Relaxed structures from a DFT study of interstitial O at the coincidence interface of B20 CoSi(001) with Ti-terminated TiN(111)

They can include metastable forms and reference structures, such as a clean host or a free molecule. Learned potentials proposed many of the starting structures, and made any amorphous part.

A periodic cell (Co72N45OSi72Ti60), relaxed in r2SCAN with the first 54 atoms held:
250
Lattice="8.7644 0 0 -4.3822 13.1466 0 -0.7296 0.1152 23.0593" pbc="T T T"
N 1.45 0.997 18.618
N 7.294 0.954 18.637
N 2.917 3.534 18.581
N 0.014 3.611 18.566
N 5.823 3.569 18.634
N -1.472 6.168 18.585
N 1.44 6.208 18.599
N 4.365 6.162 18.616
N 4.38 0.949 18.683
N -2.945 8.817 18.679
N -0.006 8.824 18.674
N 2.901 8.774 18.662
N -1.475 11.44 18.699
N -4.361 11.509 18.673
N 1.457 11.472 18.734
Ti 2.895 5.268 19.647
Ti -1.435 2.768 19.661
Ti -1.472 7.897 19.737
Ti 2.973 10.552 19.706
Ti 0.004 0.122 19.779
Ti 2.877 0.099 19.753
Ti 4.371 2.693 19.843
Ti 1.453 2.789 19.82
Ti 5.835 5.296 19.815
Ti -0.015 5.352 19.8
Ti 4.337 7.865 19.83
Ti -2.953 10.542 19.849
Ti 1.444 7.903 19.906
Ti -0.01 10.596 19.942
Ti 1.472 13.241 19.915
Co -0.924 4.048 21.729
Co 3.558 4.154 21.725
Si 2.731 1.835 21.796
Si -1.687 6.347 21.818
Si 2.69 6.474 21.803
Si 6.923 1.785 21.872
Co -0.784 8.612 21.863
Co 3.519 8.699 21.856
Co -0.718 12.825 21.891
Co 3.406 12.785 21.879
Si -1.666 10.73 22
Si 2.469 10.727 22.034
Si 1.313 4.169 22.196
Si -3.056 12.839 22.184
Si 5.69 4.057 22.405
Si -3.041 8.518 22.393
Co 0.435 1.923 22.494
Co 0.453 6.366 22.608
Co 4.849 6.366 22.59
Si 1.326 8.508 22.609
Co 4.795 1.92 22.721
Co -3.926 10.729 22.677
Si 1.307 12.811 22.71
Co 0.402 10.696 22.89
Co -1.029 5.251 0.843
Co 3.335 5.258 0.801
Co 3.313 0.835 0.851
Co 7.765 0.876 0.94
Si -0.127 3.101 0.875
Si 4.191 3.124 0.886
Si -0.155 7.494 0.945
Si 4.251 7.514 0.93
Co -1.058 9.61 0.971
Co 3.355 9.647 1.011
Si -0.192 11.884 1.049
Si 4.257 11.867 1.018
Si 1.213 0.912 1.69
Si 1.216 5.283 1.667
Si 5.59 5.291 1.664
Si 5.577 0.922 1.774
Co 2.083 3.043 1.757
Co 6.484 3.054 1.776
Co -2.297 7.434 1.802
Co 2.097 7.43 1.807
Si -3.174 9.679 1.767
Si 1.209 9.663 1.858
Co -2.304 11.82 1.867
Co 2.096 11.825 1.9
Co -0.105 3.975 3.033
Co 4.269 3.978 3.025
Si 3.384 1.739 3.11
Si 7.789 1.747 3.132
Si -0.98 6.104 3.093
Si 3.408 6.109 3.087
Co -0.119 8.337 3.109
Co 4.278 8.351 3.1
Co -0.118 12.754 3.135
Co 4.284 12.757 3.127
Si -0.99 10.496 3.187
Si 3.415 10.508 3.201
Si 2.027 3.923 3.894
Si 6.414 3.927 3.9
Co 1.164 1.781 3.99
Co 5.536 1.782 3.989
Co 1.158 6.162 3.962
Co 5.54 6.16 3.958
Si -2.346 8.303 3.954
Si 2.041 8.3 3.962
Co -3.216 10.546 4.043
Co 1.155 10.546 4.049
Si -2.36 12.691 3.984
Si 2.031 12.692 3.997
Co -1.028 5.244 5.234
Co 3.345 5.242 5.222
Co 3.343 0.862 5.278
Co 7.743 0.867 5.28
Si -0.163 3.103 5.29
Si 4.214 3.099 5.273
Si -0.156 7.482 5.326
Si 4.236 7.489 5.315
Co -1.035 9.625 5.315
Co 3.358 9.625 5.312
Si -0.166 11.859 5.37
Si 4.232 11.867 5.371
Si 5.598 0.896 6.133
Co 2.073 3.04 6.147
Co 6.473 3.037 6.145
Si 1.204 5.296 6.091
Si 5.606 5.286 6.077
Si 1.2 0.908 6.156
Co -2.297 7.439 6.178
Co 2.077 7.45 6.17
Si -3.162 9.679 6.186
Si 1.217 9.678 6.181
Co -2.301 11.807 6.25
Co 2.099 11.806 6.224
Co -0.109 3.981 7.405
Co 4.287 3.976 7.373
Si 3.405 6.132 7.423
Si 3.387 1.72 7.49
Si -0.979 6.114 7.513
Co -0.098 8.353 7.473
Co 4.297 8.359 7.474
Co -0.072 12.72 7.48
Co 4.288 12.746 7.501
Si 7.8 1.738 7.564
Si -0.975 10.49 7.608
Si 3.426 10.503 7.608
Si 2.003 3.915 8.239
Co 5.563 1.767 8.314
Si 6.45 3.926 8.261
Co 1.137 6.186 8.315
Co 5.55 6.151 8.274
Si 2.049 8.294 8.34
Co 1.121 1.822 8.418
Si -2.316 8.274 8.354
Co 1.191 10.521 8.418
Si -2.386 12.661 8.388
Si 2.091 12.673 8.364
Co -3.226 10.532 8.487
Co 3.338 5.228 9.456
Co 3.339 0.805 9.558
Si 4.245 3.123 9.613
Co -0.995 5.179 9.659
Si 4.259 7.404 9.75
Co -0.984 9.529 9.749
Co 3.39 9.546 9.746
Co 7.817 0.823 9.802
Si -0.131 11.793 9.862
Si -0.11 7.387 9.965
Si -0.116 3.081 10.168
Si 4.268 11.726 10.185
Si 5.41 5.178 10.318
Si 5.636 0.928 10.355
Si 1.266 5.188 10.352
Si 1.295 0.945 10.55
Co 2.228 3.102 10.459
Co 6.354 3.117 10.465
Co -2.314 7.205 10.505
Co 2.145 7.304 10.494
Si 1.247 9.568 10.53
Si -3.131 9.436 10.555
Co -2.248 11.761 10.631
Co 2.018 11.862 10.59
O 4.433 0.949 11.602
Ti 2.91 5.337 12.422
Ti 4.366 2.769 12.461
Ti -0.037 5.395 12.502
Ti 4.365 8.028 12.452
Ti -1.503 8.064 12.53
Ti -0.01 10.621 12.533
Ti -4.391 13.141 12.542
Ti 2.891 0.076 12.552
Ti 1.417 2.686 12.607
Ti 7.308 2.671 12.592
Ti 1.447 8.033 12.619
Ti 2.903 10.578 12.562
Ti 5.889 5.391 12.658
Ti -2.949 10.659 12.712
Ti 1.469 13.136 12.715
N -0.017 1.78 13.74
N 2.914 1.842 13.708
N 5.832 1.838 13.736
N -1.449 4.429 13.684
N 1.446 4.493 13.661
N 4.381 4.493 13.659
N -0.026 7.115 13.683
N 2.914 7.109 13.684
N 5.825 7.162 13.703
N -1.481 9.764 13.744
N 4.358 9.72 13.758
N 1.449 9.76 13.777
N -0.027 12.347 13.758
N 2.93 12.308 13.796
N -2.943 12.379 13.797
Ti 1.442 0.953 14.948
Ti -0.02 3.601 14.918
Ti 2.928 3.614 14.87
Ti 5.832 3.576 14.899
Ti -1.469 6.218 14.905
Ti 1.455 6.211 14.869
Ti 4.354 6.212 14.873
Ti -2.938 8.841 14.947
Ti 2.914 8.839 14.942
Ti -0.025 8.853 14.937
Ti 7.307 0.944 14.96
Ti 4.365 0.974 14.96
Ti 1.442 11.449 14.976
Ti -1.451 11.477 14.975
Ti 4.352 11.486 14.994
N 2.912 5.346 16.133
N -0.009 5.35 16.145
N 1.463 2.718 16.156
N 4.371 2.713 16.156
N 7.289 2.71 16.16
N 5.827 5.348 16.15
N -1.476 7.965 16.184
N 1.442 7.97 16.185
N 4.368 7.965 16.179
N -2.928 10.586 16.228
N -0.014 10.585 16.23
N 2.905 10.573 16.222
N -4.391 13.221 16.21
N -1.461 13.217 16.207
N 1.442 13.215 16.218
Ti 0.005 1.828 17.404
Ti 2.915 1.832 17.421
Ti 5.824 1.818 17.424
Ti 1.44 4.448 17.356
Ti 4.392 4.445 17.4
Ti -1.481 4.472 17.403
Ti -0.004 7.086 17.416
Ti 2.905 7.091 17.417
Ti 5.817 7.08 17.427
Ti -2.933 12.328 17.434
Ti -1.466 9.723 17.486
Ti 1.435 9.719 17.485
Ti 4.373 9.709 17.47
Ti 0.004 12.331 17.508
Ti 2.905 12.358 17.473

A periodic cell (Co72N45OSi72Ti60), relaxed in r2SCAN with the first 54 atoms held:
250
Lattice="8.7644 0 0 -4.3822 13.1466 0 -0.7296 0.1152 23.0593" pbc="T T T"
N 1.45 0.997 18.618
N 7.294 0.954 18.637
N 2.917 3.534 18.581
N 0.014 3.611 18.566
N 5.823 3.569 18.634
N -1.472 6.168 18.585
N 1.44 6.208 18.599
N 4.365 6.162 18.616
N 4.38 0.949 18.683
N -2.945 8.817 18.679
N -0.006 8.824 18.674
N 2.901 8.774 18.662
N -1.475 11.44 18.699
N -4.361 11.509 18.673
N 1.457 11.472 18.734
Ti 2.895 5.268 19.647
Ti -1.435 2.768 19.661
Ti -1.472 7.897 19.737
Ti 2.973 10.552 19.706
Ti 0.004 0.122 19.779
Ti 2.877 0.099 19.753
Ti 4.371 2.693 19.843
Ti 1.453 2.789 19.82
Ti 5.835 5.296 19.815
Ti -0.015 5.352 19.8
Ti 4.337 7.865 19.83
Ti -2.953 10.542 19.849
Ti 1.444 7.903 19.906
Ti -0.01 10.596 19.942
Ti 1.472 13.241 19.915
Co -0.924 4.048 21.729
Co 3.558 4.154 21.725
Si 2.731 1.835 21.796
Si -1.687 6.347 21.818
Si 2.69 6.474 21.803
Si 6.923 1.785 21.872
Co -0.784 8.612 21.863
Co 3.519 8.699 21.856
Co -0.718 12.825 21.891
Co 3.406 12.785 21.879
Si -1.666 10.73 22
Si 2.469 10.727 22.034
Si 1.313 4.169 22.196
Si -3.056 12.839 22.184
Si 5.69 4.057 22.405
Si -3.041 8.518 22.393
Co 0.435 1.923 22.494
Co 0.453 6.366 22.608
Co 4.849 6.366 22.59
Si 1.326 8.508 22.609
Co 4.795 1.92 22.721
Co -3.926 10.729 22.677
Si 1.307 12.811 22.71
Co 0.402 10.696 22.89
Co -1.034 5.255 0.841
Co 3.33 5.262 0.8
Co 3.307 0.839 0.851
Co 7.758 0.88 0.941
Si -0.133 3.104 0.873
Si 4.186 3.127 0.882
Si -0.161 7.5 0.942
Si 4.246 7.519 0.927
Co -1.064 9.617 0.971
Co 3.348 9.653 1.012
Si -0.197 11.888 1.049
Si 4.251 11.871 1.019
Si 1.206 0.918 1.69
Si 1.21 5.289 1.665
Si 5.584 5.298 1.661
Si 5.569 0.928 1.775
Co 2.076 3.049 1.751
Co 6.477 3.059 1.773
Co -2.305 7.444 1.798
Co 2.09 7.44 1.804
Si -3.181 9.69 1.766
Si 1.201 9.674 1.86
Co -2.312 11.831 1.865
Co 2.087 11.836 1.9
Co -0.116 3.982 3.027
Co 4.259 3.986 3.019
Si 3.373 1.747 3.111
Si 7.776 1.754 3.132
Si -0.992 6.114 3.084
Si 3.397 6.119 3.079
Co -0.133 8.351 3.103
Co 4.264 8.365 3.095
Co -0.13 12.766 3.135
Co 4.271 12.768 3.128
Si -1.002 10.512 3.186
Si 3.403 10.523 3.2
Si 2.017 3.931 3.885
Si 6.4 3.935 3.894
Si -2.36 8.322 3.947
Co 1.153 1.789 3.987
Co 5.523 1.792 3.99
Co 1.145 6.175 3.95
Co 5.525 6.175 3.951
Si 2.027 8.319 3.954
Co -3.231 10.567 4.041
Co 1.141 10.569 4.05
Si -2.372 12.706 3.985
Si 2.016 12.708 4.002
Co -1.048 5.257 5.219
Co 3.334 5.254 5.209
Co 3.328 0.878 5.285
Co 7.723 0.882 5.287
Si -0.181 3.109 5.277
Si 4.199 3.11 5.27
Si -0.174 7.503 5.305
Si 4.217 7.511 5.301
Co -1.055 9.652 5.314
Co 3.335 9.655 5.311
Si -0.18 11.885 5.381
Si 4.211 11.889 5.381
Co 2.061 3.046 6.134
Co 6.456 3.049 6.138
Si 1.191 5.303 6.062
Si 5.581 5.297 6.064
Si 1.18 0.925 6.165
Si 5.581 0.92 6.151
Co -2.319 7.465 6.167
Co 2.06 7.476 6.151
Si -3.185 9.713 6.18
Si 1.201 9.718 6.181
Co 2.072 11.843 6.248
Co -2.323 11.841 6.254
Co -0.12 3.978 7.372
Co 4.263 3.975 7.372
Si 3.384 6.143 7.399
Co -0.131 8.392 7.442
Si 3.37 1.743 7.511
Si -1.005 6.118 7.459
Co 4.258 8.392 7.453
Co -0.103 12.764 7.508
Co 4.259 12.774 7.522
Si 7.773 1.755 7.591
Si -0.999 10.541 7.607
Si 3.39 10.541 7.617
Si 1.978 3.918 8.224
Si 6.427 3.945 8.24
Co 1.13 6.182 8.249
Co 5.517 6.163 8.242
Si -2.367 8.324 8.324
Si 2.03 8.332 8.306
Co 1.103 1.832 8.442
Co 5.563 1.797 8.351
Co 1.148 10.574 8.439
Si -2.398 12.698 8.403
Si 2.051 12.719 8.416
Co -3.26 10.565 8.481
Co 3.286 5.241 9.439
Co 3.325 0.87 9.637
Si 4.204 3.112 9.638
Co -0.977 5.184 9.56
Si -0.119 7.514 9.636
Si 4.205 7.436 9.711
Co -1.012 9.604 9.736
Co 3.348 9.57 9.739
Co 7.729 0.867 9.863
Si -0.164 11.884 9.952
Si -0.146 3.104 10.211
Si 4.219 11.761 10.161
Si 1.24 5.223 10.334
Si 5.314 5.186 10.278
Co -2.348 7.252 10.387
Si 5.462 1.017 10.491
Co 2.183 3.119 10.467
Co 6.32 3.193 10.459
Co 2.064 7.335 10.459
Si -3.164 9.453 10.544
Si 1.208 9.576 10.542
Si 1.26 0.953 10.562
Co -2.301 11.78 10.628
Co 1.985 11.882 10.628
O -1.354 6.339 11.685
Ti 2.925 5.323 12.425
Ti 2.906 0.081 12.516
Ti 4.395 2.672 12.451
Ti -0.019 5.282 12.54
Ti 4.349 8.048 12.456
Ti -0.021 10.62 12.544
Ti -4.397 13.142 12.536
Ti 7.311 2.644 12.591
Ti 1.421 2.67 12.612
Ti 5.922 5.404 12.636
Ti 1.453 8.021 12.638
Ti -1.509 8.082 12.557
Ti 2.9 10.576 12.564
Ti -2.949 10.664 12.708
Ti 1.483 13.155 12.696
N 4.38 4.44 13.628
N -0.011 1.775 13.748
N 2.927 1.819 13.678
N 5.831 1.82 13.729
N -1.45 4.395 13.712
N 1.481 4.465 13.697
N 0.001 7.109 13.741
N 2.924 7.091 13.681
N 5.822 7.163 13.712
N -0.018 12.356 13.729
N 4.358 9.723 13.762
N -1.478 9.774 13.758
N 1.45 9.759 13.782
N 2.928 12.311 13.791
N -2.926 12.393 13.776
Ti 1.458 0.947 14.94
Ti 4.369 0.962 14.947
Ti -0.007 3.578 14.948
Ti 2.942 3.582 14.858
Ti 5.824 3.561 14.891
Ti -1.456 6.215 14.932
Ti 1.481 6.196 14.889
Ti 4.362 6.199 14.876
Ti 2.92 8.833 14.944
Ti 7.305 0.941 14.959
Ti -2.937 8.851 14.953
Ti -0.021 8.878 14.965
Ti -1.446 11.479 14.961
Ti 1.441 11.454 14.967
Ti 4.358 11.479 14.993
N 2.925 5.333 16.134
N 5.828 5.336 16.147
N 1.47 2.705 16.163
N 4.379 2.698 16.157
N 7.289 2.701 16.16
N -0.002 5.343 16.155
N -1.475 7.966 16.189
N 1.446 7.966 16.186
N 4.37 7.958 16.176
N -2.926 10.594 16.226
N -0.01 10.592 16.233
N 2.909 10.577 16.217
N -4.387 13.219 16.205
N -1.457 13.216 16.204
N 1.442 13.211 16.216
Ti 0.007 1.822 17.408
Ti 2.915 1.831 17.419
Ti 5.827 1.814 17.424
Ti 1.444 4.443 17.358
Ti 4.392 4.442 17.398
Ti -1.481 4.469 17.405
Ti 0 7.084 17.422
Ti 2.909 7.093 17.421
Ti 5.817 7.078 17.426
Ti -2.931 12.326 17.435
Ti -1.468 9.722 17.488
Ti 1.439 9.718 17.486
Ti 4.374 9.709 17.47
Ti 0.005 12.327 17.504
Ti 2.906 12.357 17.474

A periodic cell (Co72N45OSi72Ti60), relaxed in r2SCAN with the first 54 atoms held:
250
Lattice="8.7644 0 0 -4.3822 13.1466 0 -0.7296 0.1152 23.0593" pbc="T T T"
N 1.45 0.997 18.618
N 7.294 0.954 18.637
N 2.917 3.534 18.581
N 0.014 3.611 18.566
N 5.823 3.569 18.634
N -1.472 6.168 18.585
N 1.44 6.208 18.599
N 4.365 6.162 18.616
N 4.38 0.949 18.683
N -2.945 8.817 18.679
N -0.006 8.824 18.674
N 2.901 8.774 18.662
N -1.475 11.44 18.699
N -4.361 11.509 18.673
N 1.457 11.472 18.734
Ti 2.895 5.268 19.647
Ti -1.435 2.768 19.661
Ti -1.472 7.897 19.737
Ti 2.973 10.552 19.706
Ti 0.004 0.122 19.779
Ti 2.877 0.099 19.753
Ti 4.371 2.693 19.843
Ti 1.453 2.789 19.82
Ti 5.835 5.296 19.815
Ti -0.015 5.352 19.8
Ti 4.337 7.865 19.83
Ti -2.953 10.542 19.849
Ti 1.444 7.903 19.906
Ti -0.01 10.596 19.942
Ti 1.472 13.241 19.915
Co -0.924 4.048 21.729
Co 3.558 4.154 21.725
Si 2.731 1.835 21.796
Si -1.687 6.347 21.818
Si 2.69 6.474 21.803
Si 6.923 1.785 21.872
Co -0.784 8.612 21.863
Co 3.519 8.699 21.856
Co -0.718 12.825 21.891
Co 3.406 12.785 21.879
Si -1.666 10.73 22
Si 2.469 10.727 22.034
Si 1.313 4.169 22.196
Si -3.056 12.839 22.184
Si 5.69 4.057 22.405
Si -3.041 8.518 22.393
Co 0.435 1.923 22.494
Co 0.453 6.366 22.608
Co 4.849 6.366 22.59
Si 1.326 8.508 22.609
Co 4.795 1.92 22.721
Co -3.926 10.729 22.677
Si 1.307 12.811 22.71
Co 0.402 10.696 22.89
Co -1.028 5.263 0.843
Co 3.336 5.27 0.802
Co 3.313 0.85 0.853
Co 7.764 0.889 0.941
Si -0.126 3.114 0.876
Si 4.194 3.136 0.886
Si -0.154 7.508 0.943
Si 4.252 7.528 0.928
Co -1.059 9.625 0.973
Co 3.354 9.661 1.012
Si -0.19 11.899 1.048
Si 4.258 11.882 1.018
Si 1.214 0.936 1.691
Si 1.218 5.303 1.668
Si 5.592 5.311 1.664
Si 5.579 0.945 1.776
Co 2.083 3.066 1.758
Co 6.484 3.076 1.776
Co -2.297 7.457 1.799
Co 2.097 7.452 1.807
Si -3.173 9.705 1.767
Si 1.211 9.688 1.861
Co -2.305 11.848 1.866
Co 2.095 11.852 1.901
Co -0.104 4.004 3.032
Co 4.27 4.007 3.025
Si 3.386 1.773 3.113
Si 7.79 1.78 3.134
Si -0.978 6.134 3.089
Si 3.41 6.138 3.084
Co -0.118 8.368 3.103
Co 4.277 8.383 3.097
Co -0.119 12.79 3.132
Co 4.283 12.793 3.126
Si -0.988 10.533 3.181
Si 3.416 10.545 3.196
Si 2.03 3.962 3.895
Si 6.417 3.964 3.9
Si -2.342 8.344 3.944
Co 1.164 1.825 3.992
Co 5.537 1.825 3.992
Co 1.159 6.2 3.958
Co 5.54 6.196 3.952
Si 2.041 8.342 3.957
Co -3.218 10.594 4.036
Co 1.155 10.597 4.045
Si -2.357 12.739 3.982
Si 2.031 12.741 3.999
Co -1.024 5.287 5.231
Co 3.348 5.288 5.223
Co 3.344 0.918 5.287
Co 7.742 0.92 5.293
Si 4.217 3.148 5.281
Si -0.159 3.15 5.296
Si -0.151 7.53 5.314
Si 4.235 7.536 5.302
Co -1.028 9.68 5.305
Co 3.353 9.683 5.308
Si -0.161 11.924 5.372
Si 4.234 11.93 5.373
Si 1.206 5.347 6.089
Si 5.609 5.335 6.074
Si 1.203 0.972 6.167
Si 5.598 0.97 6.151
Co 2.077 3.097 6.152
Co 6.475 3.098 6.153
Co -2.288 7.488 6.151
Co 2.075 7.506 6.166
Si -3.154 9.74 6.165
Si 1.214 9.751 6.175
Co -2.299 11.885 6.243
Co 2.088 11.889 6.24
Co -0.109 4.04 7.414
Co 4.293 4.029 7.386
Si 3.408 6.184 7.415
Co 4.295 8.417 7.44
Si 3.393 1.797 7.523
Si -0.973 6.172 7.505
Co -0.091 8.417 7.457
Co -4.486 12.827 7.527
Co -0.086 12.817 7.495
Si 7.794 1.82 7.582
Si -0.958 10.572 7.581
Si 3.415 10.583 7.555
Si 2.001 3.98 8.243
Si 6.456 4.004 8.275
Co 5.567 6.216 8.26
Co 1.137 6.255 8.313
Si -2.294 8.347 8.291
Si 2.041 8.369 8.318
Co 1.133 1.89 8.438
Co 5.574 1.856 8.356
Co -3.212 10.606 8.412
Co 1.16 10.632 8.424
Si -2.35 12.753 8.384
Si 2.053 12.775 8.401
Co 3.325 5.286 9.454
Co 3.354 9.681 9.631
Co 3.355 0.914 9.652
Si 4.232 3.181 9.674
Co -1.012 5.287 9.69
Si 4.243 7.47 9.66
Co -0.925 9.617 9.712
Co 7.737 0.97 9.815
Si 4.241 11.978 9.889
Si -0.109 7.465 9.97
Si -0.128 11.93 9.983
Si -0.133 3.171 10.197
Si 5.386 5.301 10.324
Si 1.265 5.281 10.358
Si -3.045 9.555 10.39
Si 5.502 1.071 10.5
Co 2.192 3.169 10.475
Co 6.331 3.237 10.483
Co -2.366 7.376 10.471
Co 2.174 7.381 10.456
Si 1.256 9.621 10.521
Si 1.278 0.998 10.558
Co -2.3 11.818 10.59
Co 2.049 11.937 10.617
O 4.352 9.691 11.461
Ti 2.916 5.317 12.416
Ti 4.384 2.661 12.456
Ti -0.033 5.328 12.513
Ti 4.356 7.956 12.511
Ti -0.016 10.614 12.538
Ti -4.41 13.129 12.508
Ti -1.489 13.203 12.515
Ti 7.297 2.633 12.571
Ti 1.415 2.661 12.61
Ti -1.484 8.019 12.562
Ti 1.438 8.011 12.617
Ti 2.928 10.567 12.585
Ti 5.893 5.342 12.657
Ti -2.988 10.636 12.71
Ti 1.478 13.143 12.695
N 4.379 4.433 13.629
N -0.02 1.765 13.735
N 2.917 1.808 13.674
N 5.829 1.806 13.731
N -1.445 4.389 13.691
N 1.447 4.464 13.665
N -0.02 7.073 13.685
N 2.905 7.078 13.691
N 5.829 7.12 13.718
N -1.488 9.742 13.732
N -0.025 12.339 13.726
N 1.447 9.743 13.778
N 2.921 12.301 13.797
N -2.933 12.363 13.763
N 4.356 9.697 13.877
Ti 1.453 0.933 14.928
Ti 4.359 0.943 14.94
Ti 5.824 3.546 14.891
Ti -0.025 3.583 14.929
Ti 2.931 3.576 14.857
Ti -1.469 6.189 14.908
Ti 1.456 6.186 14.866
Ti 4.356 6.186 14.887
Ti -0.032 8.831 14.936
Ti 7.306 0.927 14.954
Ti -2.918 8.821 14.97
Ti 2.901 8.821 14.972
Ti 1.434 11.437 14.965
Ti -1.45 11.46 14.955
Ti 4.357 11.475 15.006
N -0.007 5.333 16.149
N 2.914 5.324 16.13
N 5.827 5.324 16.149
N 1.464 2.699 16.152
N 4.37 2.692 16.151
N 7.287 2.693 16.159
N 4.367 7.943 16.183
N -1.473 7.951 16.191
N 1.438 7.956 16.19
N -2.924 10.581 16.228
N -0.016 10.577 16.226
N 2.9 10.573 16.226
N -4.389 13.217 16.207
N -1.46 13.203 16.198
N 1.439 13.205 16.215
Ti 0.008 1.819 17.404
Ti 2.914 1.827 17.418
Ti 5.824 1.813 17.423
Ti 1.443 4.438 17.356
Ti 4.39 4.436 17.402
Ti -1.482 4.464 17.406
Ti -0.004 7.079 17.416
Ti 2.904 7.084 17.426
Ti 5.817 7.072 17.43
Ti -2.931 12.326 17.434
Ti -1.465 9.724 17.491
Ti 1.433 9.718 17.491
Ti 4.373 9.705 17.472
Ti 0.004 12.329 17.507
Ti 2.902 12.353 17.475
